Relaxed crystal structures

Mo3Zn3N (Fd-3m), relaxed in r2SCAN:
{"group": "Fd-3m", "origin": 2, "cell": {"a": 11.255}, "sites": [["Mo", "48f", 0.4333, 0.125, 0.125], ["Zn", "16c", 0, 0, 0], ["Zn", "32e", 0.2093, 0.2093, 0.2093], ["N", "16d", 0.5, 0.5, 0.5]]}

Zr4Zn2N (Fd-3m), relaxed in r2SCAN:
{"group": "Fd-3m", "origin": 2, "cell": {"a": 12.442}, "sites": [["Zr", "16c", 0, 0, 0], ["Zr", "48f", 0.4432, 0.125, 0.125], ["Zn", "32e", 0.2132, 0.2132, 0.2132], ["N", "16d", 0.5, 0.5, 0.5]]}
